Relaxed structures: Be3Ru on amorphous Al2O3

The learned potential PET-MAD made the oxide and the electrode by melting and quenching. DFT then relaxed the atoms toward forces of 0.1 eV/Å.

A periodic stack of oxide and electrode (Al58Be96O87Ru32), relaxed in r2SCAN:
273
Lattice="10.5 0 0 0 10.5 0 0 0 27.6505" pbc="T T T"
O 8.199 0.433 0.261
Al 4.895 5.115 0.403
Al 7.67 7.008 0.361
O 5.926 6.5 0.486
O 5.291 3.314 0.575
O 3.196 5.23 0.933
O 4.524 0.659 1.001
O 3.711 8.458 1.039
Al 2.859 10.117 1.222
Al 0.748 2.036 1.295
O 0.723 6.331 1.281
O 7.095 8.567 1.283
Al 6.897 3.179 1.416
Al 2.151 7.537 1.429
Al 5.383 8.081 1.658
O 1.558 3.459 1.799
Al 8.524 0.677 1.921
O 2.113 1.071 1.932
O 1.445 9.083 2.033
O 8.419 6.674 2.092
O 6.98 1.556 2.309
O 9.839 1.797 2.361
Al 5.38 0.78 2.544
Al 2.087 5.042 2.463
O 9.191 9.699 2.524
O 6.696 4.425 2.56
Al 10.056 6.262 2.646
Al 8.176 8.305 2.795
O 2.704 6.728 2.933
O 5.429 9.572 2.894
Al 2.684 2.435 3.045
O 5.433 7.041 3.108
Al 0.325 9.252 3.509
O 4.306 1.719 3.572
O 3.166 4.091 3.567
O 0.508 5.123 3.603
Al 6.417 5.648 3.729
O 9.83 7.681 3.786
Al 10.232 1.799 4.118
O 1.442 2.134 4.289
Al 3.903 6.848 4.272
O 7.453 8.28 4.503
O 10.201 0.095 4.616
Al 5.841 9.108 4.558
O 8.731 2.482 4.775
O 5.086 5.511 4.906
O 7.881 5.585 4.894
O 1.512 8.764 4.861
O 6.035 0.34 5.089
O 4.283 8.426 5.145
Al 3.74 4.483 5.213
Al 1.008 5.175 5.328
Al 4.703 1.637 5.384
O 2.648 5.899 5.434
Al 8.833 7.185 5.357
Al 7.412 1.403 5.486
Al 7.905 3.914 5.637
O 6.409 2.833 5.67
O 3.211 0.592 5.836
Al 2.919 9.379 5.825
Al 2.024 2.102 6.011
O 3.658 2.959 6.01
O 10.434 6.404 5.956
O 1.101 3.739 6.312
Al 0.828 7.879 6.301
Al 9.973 0.011 6.403
O 8.318 0.532 6.642
O 9.71 8.669 6.554
O 0.517 1.417 6.757
O 8.921 3.919 7.061
O 2.082 8.668 7.243
Al 10.475 3.065 7.625
Be 9.065 8.225 8.103
Be 8.145 0.334 8.163
Be 9.029 4.81 8.341
Be 4.694 8.04 8.687
Be 6.823 7.337 8.791
Be 2.022 8.859 8.835
Be 5.694 10.181 8.927
Be 4.952 1.905 9.143
Be 10.056 10.137 9.185
Be 4.223 4.165 9.28
Be 0.679 6.262 9.318
Be 2.935 6.781 9.267
Be 3.497 0.26 9.427
Be 0.959 1.892 9.521
Be 6.881 5.245 9.525
Be 7.03 1.476 9.6
Ru 8.842 6.502 9.676
Ru 7.887 9.308 9.731
Ru 0.334 4.09 9.948
Ru 4.948 6.204 9.967
Ru 9.289 1.443 10.057
Be 10.317 8.319 10.117
Ru 3.029 2.429 10.277
Be 2.425 4.962 10.313
Be 5.809 8.583 10.343
Ru 1.383 10.346 10.447
Ru 5.837 3.391 10.648
Be 8.51 4.266 10.581
Ru 3.704 8.747 10.606
Be 1.709 7.775 10.781
Be 7.018 7.111 10.908
Ru 5.58 0.547 11.099
Be 7.711 2.345 11.32
Be 10.345 6.508 11.394
Be 3.336 6.599 11.422
Be 9.765 10.064 11.387
Be 7.841 0.228 11.509
Be 3.404 0.598 11.555
Be 0.764 1.629 11.7
Be 9.761 3.008 11.65
Be 8.841 8.105 11.657
Be 4.033 4.713 11.806
Be 6.344 5.223 11.83
Be 1.754 3.538 11.877
Be 8.388 5.936 12.047
Be 6.73 9.081 12.077
Be 4.07 2.629 12.256
Be 2.234 9.722 12.348
Ru 1.557 5.683 12.586
Ru 5.304 7.139 12.568
Ru 0.492 8.398 12.569
Be 6.198 2.375 12.69
Be 10.053 4.728 12.677
Be 9.062 1.403 12.815
Be 4.524 9.402 12.771
Be 2.765 7.784 12.908
Ru 8.034 3.756 13.062
Be 4.725 0.94 13.216
Be 7.517 7.535 13.182
Be 0.349 0.1 13.332
Be 6.715 0.334 13.342
Ru 8.586 9.533 13.516
Ru 2.404 1.259 13.55
Ru 0.232 2.823 13.781
Be 2.708 3.887 13.781
Ru 5.353 4.337 13.757
Be 3.582 6.013 13.832
Be 7.273 5.668 13.996
Ru 9.524 6.626 14.019
Be 6.138 8.816 14.176
Be 2.218 9.518 14.416
Be 4.071 2.498 14.551
Be 4.078 8.114 14.554
Be 0.977 4.977 14.694
Be 10.361 8.846 14.717
Ru 6.268 1.935 14.876
Be 5.605 6.574 14.884
Be 8.785 2.065 14.958
Be 9.359 4.479 15.017
Ru 1.695 7.263 14.992
Ru 4.587 10.393 15.112
Be 0.548 1.06 15.298
Be 7.918 8.065 15.252
Be 7.329 3.973 15.352
Be 3.909 4.599 15.495
Be 7.358 10.194 15.508
Ru 2.143 2.908 15.926
Be 2.615 0.59 16.037
Be 5.521 3.602 16.194
Be 10.447 3.064 16.303
Be 3.731 6.774 16.333
Be 9.803 7.565 16.32
Be 3.155 8.821 16.349
Be 1.028 9.101 16.31
Ru 5.691 8.341 16.412
Be 4.354 1.853 16.507
Be 2.254 5.304 16.464
Ru 7.78 6.088 16.456
Ru 0.103 5.488 16.753
Ru 9.588 10.171 16.805
Be 5.98 0.423 16.942
Ru 7.528 2.201 17.044
Be 5.513 5.873 16.955
Be 8.792 4.1 17.335
Be 7.869 8.584 17.269
Be 0.992 1.332 17.398
Be 1.812 7.433 17.371
Be 4.138 10.24 17.572
Be 9.433 1.849 17.795
Ru 3.977 4.086 17.756
Be 1.533 3.886 17.916
Be 6.613 4.335 17.879
Be 2.975 1.882 18.09
Be 7.791 0.22 18.235
Be 5.529 2.409 18.184
Ru 1.898 9.887 18.15
Be 6.631 7.24 18.317
Be 10.416 8.46 18.259
Be 2.68 5.861 18.549
Be 8.921 6.455 18.497
Ru 4.11 7.911 18.557
Be 6.097 9.306 18.564
Be 10.268 0.044 19.009
Be 4.722 5.798 18.998
Ru 8.441 8.832 19.378
Be 2.036 8.053 19.494
Be 3.649 9.819 19.683
O 9.18 5.782 19.966
Be 5.459 7.989 20.287
O 10.367 0.467 20.548
Al 10.146 7.203 20.594
Al 1.39 10.059 20.752
O 3.268 0.109 21.036
O 1.26 8.164 20.967
Al 8.964 4.616 21.23
O 7.722 1.38 21.253
O 10.132 3.241 21.386
Al 9.403 1.554 21.471
O 8.91 8.139 21.478
Al 3.592 1.753 21.611
O 4.986 2.838 21.573
O 0.79 5.871 21.637
O 5.92 7.748 21.731
Al 6.668 2.529 21.909
O 2.592 3.193 21.888
O 7.434 4.078 21.888
Al 1.113 4.107 21.981
Al 2.062 7.103 22.245
Al 7.486 8.229 22.434
Al 4.124 4.226 22.462
O 3.312 5.814 22.451
O 3.448 8.241 22.542
O 1.445 10.337 22.669
O 9.089 5.482 22.787
Al 4.715 6.981 22.854
O 5.583 5.321 22.995
Al 3.155 9.885 23.035
O 3.944 0.972 23.249
O 9.424 0.973 23.212
Al 7.385 5.33 23.341
O 6.559 1.885 23.626
O 0.898 4.395 23.715
Al 10.474 5.96 23.741
O 7.104 9.482 23.664
O 7.485 7.073 23.779
O 1.099 7.379 23.834
Al 0.461 0.541 23.929
Al 7.774 0.601 23.876
O 4.336 3.618 24.186
Al 4.921 1.978 24.308
O 5.081 7.031 24.696
O 3.099 9.34 24.806
O 1.172 1.921 24.869
Al 5.184 5.143 24.894
Al 6.593 8.038 25.018
O 6.991 4.786 25.12
Al 0.471 3.567 25.182
O 9.802 5.698 25.337
Al 1.513 8.459 25.259
O 0.616 10.023 25.364
O 8.068 0.574 25.606
O 9.321 3.109 25.592
O 4.754 1.245 25.907
Al 4.143 10.014 26.053
Al 8.439 4.572 26.183
O 5.76 9.349 26.17
Al 1.447 0.948 26.357
O 4.24 4.909 26.398
O 7.807 8.073 26.453
O 1.092 4.556 26.585
O 1.268 7.491 26.707
Al 8.816 1.783 26.767
Al 7.435 9.801 26.795
Al 0.138 6.118 26.951
O 2.732 2.51 27.107
Al 2.691 4.274 27.139
O 2.668 10.357 27.094
O 0.11 1.528 27.393
Al 4.356 1.975 27.483
O 8.859 5.751 27.49
O 7.956 3.153 27.639

A periodic stack of oxide and electrode (Al58Be96O87Ru32), relaxed in r2SCAN:
273
Lattice="10.5 0 0 0 10.5 0 0 0 27.1327" pbc="T T T"
O 10.086 9.725 0.014
O 7.582 7.995 0.137
Al 9.94 2.931 0.468
O 1.896 5.575 0.606
O 6.969 5.268 0.71
Al 0.243 5.933 0.763
O 1.24 2.804 1.136
O 4.145 4.204 1.222
O 4.316 1.281 1.322
O 9.116 1.495 1.284
O 6.574 2.806 1.409
O 9.867 4.52 1.447
O 2.413 9.167 1.451
O 6.697 10.304 1.539
Al 4.901 10.001 1.631
Al 9.966 10.436 1.648
Al 7.437 1.344 1.839
Al 7.29 8.603 1.829
Al 4.901 2.778 2.009
Al 2.849 5.162 1.963
O 0.223 7.282 1.957
O 5.507 8.244 2.058
O 0.856 0.65 2.41
Al 6.998 5.487 2.46
Al 1.776 7.925 2.483
O 8.965 9.206 2.478
O 7.808 7.034 2.7
O 3.074 6.776 2.769
Al 1.355 2.45 2.878
Al 2.378 10.443 3.041
Al 9.586 4.376 3.206
Al 4.711 7.298 3.302
Al 9.423 7.473 3.267
O 4.122 10.091 3.312
O 2.207 4.233 3.358
O 7.857 4.22 3.363
O 5.483 5.696 3.354
O 7.423 1.458 3.566
O 5.264 3.065 3.706
O 10.362 2.903 3.794
O 2.49 1.574 3.918
O 1.479 9.049 3.858
O 10.004 5.846 3.957
Al 7.06 3.025 4.458
Al 4.922 4.516 4.679
O 4.771 8.102 4.865
O 9.587 0.172 5.011
Al 7.795 0.535 5.044
O 9.701 7.947 4.995
Al 4.722 9.886 5.02
Al 2.361 4.802 5.07
Al 9.952 1.927 5.229
Al 0.254 9.317 5.163
O 3.813 5.805 5.331
O 6.338 10.295 5.439
Al 2.722 1.773 5.7
O 8.264 2.235 5.668
O 3.405 3.458 5.743
O 6.308 4.17 5.662
Al 10.029 6.311 5.778
O 3.399 0.173 6.01
O 1.069 5.383 6.009
O 0.951 1.834 6.116
O 8.696 5.316 6.329
Al 4.519 7.143 6.348
O 1.155 9.104 6.622
Al 7.031 5.083 7.013
O 5.965 6.559 7.147
Be 3.793 3.725 7.349
O 3.893 8.499 7.31
Al 2.583 9.832 7.532
Be 0.677 1.951 7.646
Be 1.209 5.297 7.627
Be 9.271 4.895 7.743
Be 0.6 8.281 7.821
Be 2.098 3.241 8.377
Be 8.568 2.664 8.494
Be 4.643 8.787 8.594
Be 6.323 2.465 8.7
Be 6.162 6.581 8.812
Ru 10.367 6.561 9.022
Ru 4.017 2.28 9.07
Be 5.243 4.33 9.083
Be 5.699 0.4 9.182
Ru 0.076 3.671 9.216
Be 10.045 1.296 9.342
Ru 7.62 4.555 9.324
Ru 2.939 5.021 9.302
Be 1.849 1.292 9.401
Be 4.059 6.895 9.75
Be 7.242 9.429 9.66
Be 8.369 7.133 9.818
Be 1.759 7.342 9.766
Ru 1.146 9.679 9.767
Be 3.734 0.092 9.987
Ru 7.714 1.128 10.105
Be 9.354 10.071 10.153
Be 1.942 3.252 10.414
Be 9.405 5.125 10.516
Ru 5.394 8.528 10.51
Be 3.143 8.691 10.568
Be 8.882 2.949 10.742
Be 6.336 3.353 10.692
Be 1.147 5.47 10.704
Be 10.137 8.218 10.674
Be 5.241 1.602 10.895
Be 4.101 3.738 10.933
Ru 5.444 5.604 11.004
Be 3.115 1.826 11.244
Ru 0.441 1.598 11.505
Be 7.057 6.901 11.498
Be 6.373 10.422 11.546
Be 2.195 10.431 11.631
Be 0.076 3.898 11.732
Ru 8.082 8.861 11.747
Ru 3.004 6.585 11.764
Be 9.415 6.665 11.814
Be 7.77 4.694 11.875
Be 1.505 8.369 11.859
Be 10.425 9.824 12.043
Be 8.503 0.693 12.343
Ru 2.304 3.896 12.5
Be 5.876 4.053 12.532
Ru 4.341 0.276 12.612
Ru 6.664 2.098 12.633
Be 3.549 8.676 12.738
Be 5.819 8.45 12.783
Be 4.29 5.12 12.869
Be 0.992 5.855 12.909
Be 4.3 2.582 13.01
Be 8.942 2.742 12.992
Be 2.228 1.616 13.114
Be 8.21 7.216 13.389
Ru 10.397 7.924 13.425
Be 0.451 3.037 13.523
Be 6.359 5.93 13.485
Be 10.256 0.909 13.605
Ru 9.447 5.11 13.588
Be 2.12 7.566 13.816
Be 6.722 10.36 13.768
Be 8.687 9.49 13.859
Ru 1.685 10.063 13.891
Be 7.534 3.848 14.172
Be 2.824 5.36 14.208
Ru 4.375 7.096 14.203
Be 5.554 1.515 14.457
Be 2.992 3.058 14.723
Ru 5.281 4.053 14.712
Be 4.818 9.447 14.651
Be 3.427 0.819 14.787
Ru 8.328 1.226 14.838
Ru 6.82 8.236 14.854
Be 0.447 6.36 15.007
Be 9.452 3.2 15.149
Be 7.84 6.06 15.064
Be 1.085 1.683 15.168
Be 10.187 10.073 15.195
Ru 1.124 4.239 15.279
Be 9.183 7.86 15.368
Be 0.862 8.399 15.502
Be 3 8.72 15.474
Be 2.931 6.674 15.832
Be 6.708 2.598 15.943
Be 5.709 6.133 15.895
Be 8.239 9.687 16.091
Be 4.551 2.219 16.168
Be 9.489 5.116 16.212
Be 3.285 4.36 16.308
Ru 5.972 0.181 16.364
Be 1.538 10.289 16.372
Be 9.724 1.122 16.567
Be 7.195 4.678 16.568
Be 3.704 10.494 16.698
Ru 4.894 8.104 16.899
Ru 2.34 2.18 16.979
Be 0.185 3.159 17.023
Be 1.443 5.694 16.963
Ru 7.989 7.093 17.185
Be 10.294 7.116 17.194
Be 7.87 0.782 17.395
Ru 1.964 7.886 17.442
Ru 5.163 4.02 17.549
Ru 8.461 3.026 17.615
Be 6.92 9.028 17.65
Ru 10.143 9.381 17.576
Be 3.931 6.058 17.689
Be 0.662 0.889 17.94
Be 6.251 2.028 17.944
Be 6.12 6.105 18.023
Be 4.148 1.51 18.197
Be 8.521 5.223 18.194
Be 4.86 9.956 18.314
Be 3.204 3.81 18.538
Ru 2.48 10.266 18.539
Be 3.666 8.093 18.887
Be 6.661 3.984 19.134
Be 9.328 7.783 19.075
Al 0.993 2.697 19.293
O 2.121 4.023 19.633
Be 0.399 10.102 19.756
Al 8.696 3.555 20.338
O 3.692 7.733 20.363
O 6.986 4.302 20.618
O 10.424 2.742 20.725
O 9.301 7.583 20.67
O 6.758 9.513 20.726
Al 5.171 8.614 20.774
O 8.101 1.918 20.991
Al 2.382 4.998 21.012
O 6.191 7.05 20.981
Al 7.67 8.015 21.148
O 0.357 0.108 21.212
O 1.56 6.539 21.179
Al 5.767 5.347 21.317
Al 7.077 0.6 21.546
O 4.056 4.995 21.527
O 9.64 4.936 21.587
Al 9.641 1.33 21.728
Al 10.376 6.558 21.701
Al 2.946 7.678 21.974
O 4.471 8.948 22.367
O 8.545 0.003 22.461
O 5.673 0.9 22.483
O 2.679 1.218 22.47
Al 1.512 0.008 22.59
O 1.815 4.249 22.569
O 1.759 8.757 22.648
Al 0.094 3.866 22.684
O 7.71 7.945 22.935
O 6.208 5.326 23.121
Al 4.191 1.547 23.162
O 10.083 2.255 23.202
O 3.305 6.613 23.343
Al 3.356 4.753 23.371
O 4.499 3.27 23.523
O 10.485 6.906 23.511
Al 6.596 6.9 23.829
Al 8.359 9.411 23.794
Al 5.187 9.578 23.873
O 7.444 2.684 24.124
Al 6.096 3.804 24.07
Al 0.902 8.402 24.19
O 0.718 10.238 24.204
O 9.834 4.444 24.313
O 6.84 9.976 24.489
O 5.293 7.852 24.567
O 4.346 0.485 24.655
Al 9.259 2.765 24.793
Al 9.458 6.083 24.798
O 9.46 8.623 24.913
Al 7.204 1.122 25.006
O 3.217 5.096 25.138
Al 3.715 6.909 25.107
O 8.929 0.903 25.221
O 7.644 6.35 25.167
O 2.308 8.161 25.524
Al 0.091 0.404 25.727
O 5.809 4.177 25.786
O 0.307 2.299 26.025
O 6.256 1.651 26.342
O 3.527 2.641 26.305
Al 4.569 1.092 26.424
O 1.832 0.401 26.517
O 8.607 3.365 26.476
Al 4.15 4.489 26.493
O 9.984 6.637 26.465
O 4.765 6.396 26.582
Al 9.198 8.277 26.603
Al 6.558 6.562 26.685
Al 1.94 2.142 26.787
Al 2.686 9.388 26.828
Al 6.946 3.548 26.983
O 4.385 9.833 26.996

A periodic stack of oxide and electrode (Al58Be96O87Ru32), relaxed in r2SCAN:
273
Lattice="10.5 0 0 0 10.5 0 0 0 27.4706" pbc="T T T"
Al 0.547 0.534 0.101
O 6.235 3.511 0.309
O 3.582 4.381 0.393
Al 2.847 6.105 0.358
O 9.007 4.656 0.483
O 4.163 1.409 0.586
Al 5.92 1.795 0.601
O 6.277 5.987 0.58
Al 3.015 2.746 0.841
Al 3.687 10.148 0.838
O 1.891 9.966 0.93
Al 7.339 4.691 1.18
O 1.189 6.159 1.172
Al 5.75 7.671 1.196
Al 1.205 8.14 1.188
O 9.879 8.295 1.416
Al 10.195 5.364 1.621
O 4.033 6.952 1.555
O 10.399 1.201 1.792
O 5.068 9.493 1.798
O 6.359 1.356 2.265
O 2.539 2.643 2.53
O 8.899 6.206 2.511
Al 0.756 2.441 2.735
O 0.331 4.165 2.735
O 6.718 7.709 2.677
O 8.244 9.816 2.693
Al 8.593 8.017 2.821
Al 6.459 10.074 2.822
O 7.35 4.127 2.871
O 1.936 8.056 2.895
Al 3.34 6.915 3.195
Al 9.516 0.507 3.353
Al 6.722 2.584 3.527
O 2.795 5.29 3.565
Al 3.214 3.597 3.909
Al 8.108 5.447 3.989
O 8.156 1.605 4.128
O 4.929 2.929 4.108
O 0.373 1.539 4.177
Al 0.919 5.082 4.347
Al 1.151 8.463 4.432
Al 6.285 7.623 4.498
O 6.195 9.509 4.488
O 10.239 9.564 4.468
O 4.392 7.474 4.553
O 8.294 7.49 4.556
O 9.622 5 4.816
O 6.525 5.819 4.909
O 1.751 3.621 5.049
O 1.062 6.777 5.077
O 2.337 9.233 5.487
O 3.152 1.544 5.774
Al 0.941 2.138 5.763
Al 4.77 2.236 5.798
Al 8.122 1.88 5.923
O 7.59 3.597 5.851
O 6.23 1.275 6.043
Al 3.628 8.127 6.023
Al 6.319 9.977 6.214
O 9.797 2.629 6.337
Al 8.425 7.419 6.324
Al 10.04 9.862 6.317
Al 9.301 4.349 6.438
O 8.396 0.1 6.543
Al 6.455 4.827 6.476
O 4.965 3.781 6.609
O 6.824 8.197 6.569
Al 2.758 0.1 6.711
O 0.881 0.493 6.712
O 10.004 8.117 6.738
O 4.511 9.581 6.697
O 8.165 5.784 6.973
Al 0.898 6.859 7.036
O 2.66 7.218 7.161
O 0.178 5.238 7.281
Be 5.075 3.59 8.131
Be 8.12 0.055 8.188
Be 6.505 8.034 8.215
Be 4.541 9.612 8.345
Be 0.884 0.466 8.431
Be 7.758 5.73 8.518
Be 2.769 7.652 8.715
Be 0.164 4.674 8.755
Be 3.026 2.992 8.866
Be 5.49 6.126 8.856
Be 3.016 0.996 9.111
Be 9.184 3.037 9.437
Ru 1.039 2.56 9.482
Be 2.167 4.726 9.555
Be 8.814 8.808 9.592
Be 6.709 9.561 9.635
Ru 6.548 4.125 9.702
Ru 9.445 0.624 9.772
Be 7.331 1.721 9.798
Be 4.265 4.348 9.831
Ru 0.679 8.751 9.776
Be 4.796 2.257 9.908
Be 1.247 6.561 9.929
Ru 4.768 8.089 9.943
Be 2.847 9.593 9.88
Be 3.571 6.208 10.116
Ru 7.355 7.073 10.243
Be 4.76 0.017 10.315
Be 9.66 6.827 10.323
Be 8.58 4.998 10.435
Be 1.121 0.451 10.547
Be 5.519 5.843 10.845
Ru 0.31 4.768 11.031
Be 2.589 7.833 10.996
Be 2.476 3.428 11.126
Be 8.09 10.05 11.233
Ru 2.987 1.201 11.51
Be 6.248 2.671 11.465
Ru 8.507 2.952 11.626
Be 10.159 9.562 11.59
Be 0.641 2.384 11.724
Be 2.335 5.647 11.755
Be 0.619 7.32 11.853
Be 3.927 9.305 11.948
Be 9.487 0.969 12.029
Be 4.262 7.061 12.04
Be 1.801 9.549 12.031
Ru 4.51 4.252 12.105
Be 6.928 4.602 12.06
Be 8.546 8.009 12.09
Ru 6.232 9.085 12.061
Be 5.204 0.874 12.192
Be 6.554 6.723 12.413
Be 7.302 0.914 12.595
Ru 8.816 5.853 12.683
Be 10.098 3.751 13.031
Be 0.794 5.617 13.198
Be 3.996 2.319 13.382
Ru 1.915 3.557 13.351
Be 3.53 5.651 13.524
Be 0.394 8.839 13.536
Ru 8.755 9.833 13.515
Ru 0.774 0.684 13.561
Ru 2.513 7.714 13.595
Ru 6.247 2.62 13.693
Be 8.883 1.91 13.755
Be 4.828 8.207 13.822
Be 8.088 4.031 13.901
Be 7.248 7.887 13.936
Ru 4.211 0.011 14.004
Be 5.805 5.101 14.016
Be 6.378 9.748 14.163
Be 9.192 7.571 14.335
Be 0.208 2.559 14.824
Be 0.599 7 14.812
Be 7.374 0.898 14.851
Be 2.592 1.84 14.881
Be 2.167 9.763 14.905
Ru 10.213 4.824 15.044
Be 2.093 5.582 15.002
Ru 4.05 4.037 15.058
Ru 7.648 5.939 15.316
Be 9.434 0.638 15.424
Be 3.946 6.676 15.364
Be 5.045 1.887 15.628
Be 6.373 3.893 15.736
Ru 0.069 9.053 15.706
Be 1.777 3.735 15.837
Ru 8.296 2.747 15.928
Be 5.978 7.811 15.869
Ru 7.868 9.095 15.921
Be 3.59 0.3 16.149
Be 1.024 0.861 16.06
Be 5.644 10.133 16.089
Be 2.104 7.656 16.229
Be 5.442 5.591 16.304
Be 9.588 6.913 16.378
Be 7.386 0.676 16.908
Be 10.445 2.971 17.046
Be 8.934 4.797 17.005
Be 0.757 5.454 16.98
Ru 2.984 2.247 17.19
Ru 3.086 5.517 17.319
Be 7.428 7.047 17.3
Be 4.804 3.718 17.372
Ru 2.032 9.805 17.411
Be 6.564 2.541 17.487
Be 4.279 9.273 17.674
Be 5.039 7.096 17.766
Ru 9.536 0.69 17.877
Ru 5.101 1.01 17.936
Be 9.232 8.736 17.867
Be 1.188 1.331 18.145
Be 1.723 3.753 18.077
Ru 6.889 4.843 18.065
Ru 0.604 7.405 18.137
Ru 6.433 9.081 18.124
Be 8.462 2.876 18.218
Be 2.826 7.701 18.283
Be 9.174 6.346 18.583
Be 7.238 0.779 18.946
Be 3.106 0.281 19.069
Be 4.489 5.238 19.123
Be 0.445 9.499 19.11
Be 10.459 2.815 19.224
Be 1.861 5.715 19.197
Be 6.722 7.085 19.272
Be 6.371 3.036 19.553
Al 9.789 0.801 20.303
Al 5.196 9.652 20.355
O 3.448 10.235 20.462
Al 0.673 7.041 20.628
O 10.446 2.489 20.729
O 4.467 5.173 20.688
O 1.713 5.507 20.748
O 6.794 6.81 20.742
O 0.5 9.904 20.717
Al 6.291 5.034 20.893
O 6.276 3.205 21.076
Al 2.094 9.664 21.42
O 9.667 7.401 21.623
Al 3.066 4.81 21.71
O 8.982 0.263 21.759
O 1.896 7.934 21.782
Al 7.934 6.988 22.026
Al 9.521 9.146 22.204
O 5.174 9.37 22.171
Al 0.488 3.103 22.324
O 2.301 3.251 22.285
O 6.797 0.88 22.429
Al 5.902 2.377 22.674
O 7.237 5.486 22.674
O 7.873 8.547 22.835
O 0.038 4.641 22.959
O 2.363 10.427 22.976
O 4.699 3.746 23.085
Al 8.438 1.377 23.16
O 3.26 5.86 23.24
Al 6.703 9.809 23.215
O 10.254 1.786 23.352
Al 2.286 7.321 23.37
O 4.503 1.317 23.499
Al 4.108 10.026 23.512
Al 3.296 2.577 23.644
O 0.034 9.432 23.601
O 7.423 2.898 23.657
Al 0.934 0.491 24.067
Al 7.345 4.568 24.161
Al 4.314 4.929 24.358
Al 10.468 5.462 24.435
O 0.871 7.016 24.433
O 3.249 8.447 24.356
O 8.12 0.247 24.537
O 1.937 1.863 24.607
O 5.633 9.593 24.635
O 8.777 5.099 25.071
O 3.276 3.774 25.184
O 5.883 4.885 25.247
Al 0.183 8.614 25.162
Al 1.755 3.109 25.788
O 0.58 4.424 25.837
O 0.865 10.223 25.8
Al 3.443 8.005 26.028
Al 8.322 0.915 26.127
O 9.49 7.899 26.141
O 9.106 2.401 26.287
O 4.037 6.318 26.322
Al 5.997 9.674 26.329
Al 9.402 4.042 26.352
O 6.629 0.769 26.834
O 4.327 9.292 26.86
Al 5.232 4.961 26.972
O 2.117 7.71 27.127
O 9.269 10.437 27.27
O 1.598 2.233 27.351
O 6.958 8.589 27.434
Al 8.813 8.747 27.451
